Relaxed structures from a DFT study of gaseous IrI(CO)3; name: tricarbonyliodoiridium

They can include metastable forms and fragments. An ion may have rearranged or come apart. Learned potentials proposed many of the starting structures.

The neutral form of IrI(CO)3 (3 C, 1 I, 1 Ir and 3 O atoms, singlet), relaxed in ωB97X-D3(BJ):
8
pbc="F F F"
Ir -0.122 -0.097 -0.144
I -1.631 -1.274 -1.925
C -1.647 -0.184 1.056
O -2.545 -0.241 1.736
C 0.96 0.743 1.133
O 1.618 1.252 1.91
C 1.283 -0.096 -1.486
O 2.085 -0.104 -2.279

The cation of IrI(CO)3 (3 C, 1 I, 1 Ir and 3 O atoms, charge +1, doublet), relaxed in ωB97X-D3(BJ):
8
pbc="F F F"
Ir -0.212 0.08 -0.233
I -1.379 -1.66 -1.663
C -1.737 -0.054 1.016
O -2.612 -0.142 1.708
C 1.005 0.639 1.174
O 1.727 0.877 2.001
C 1.208 0.124 -1.605
O 1.999 0.136 -2.397

The anion of IrI(CO)3 (3 C, 1 I, 1 Ir and 3 O atoms, charge -1, doublet), relaxed in ωB97X-D3(BJ):
8
pbc="F F F"
Ir -0.097 -0.17 -0.124
I -1.268 -2.093 -1.623
C -1.697 0.087 0.887
O -2.641 0.244 1.53
C 1.069 0.321 1.234
O 1.775 0.704 2.066
C 1.065 0.308 -1.563
O 1.794 0.599 -2.407
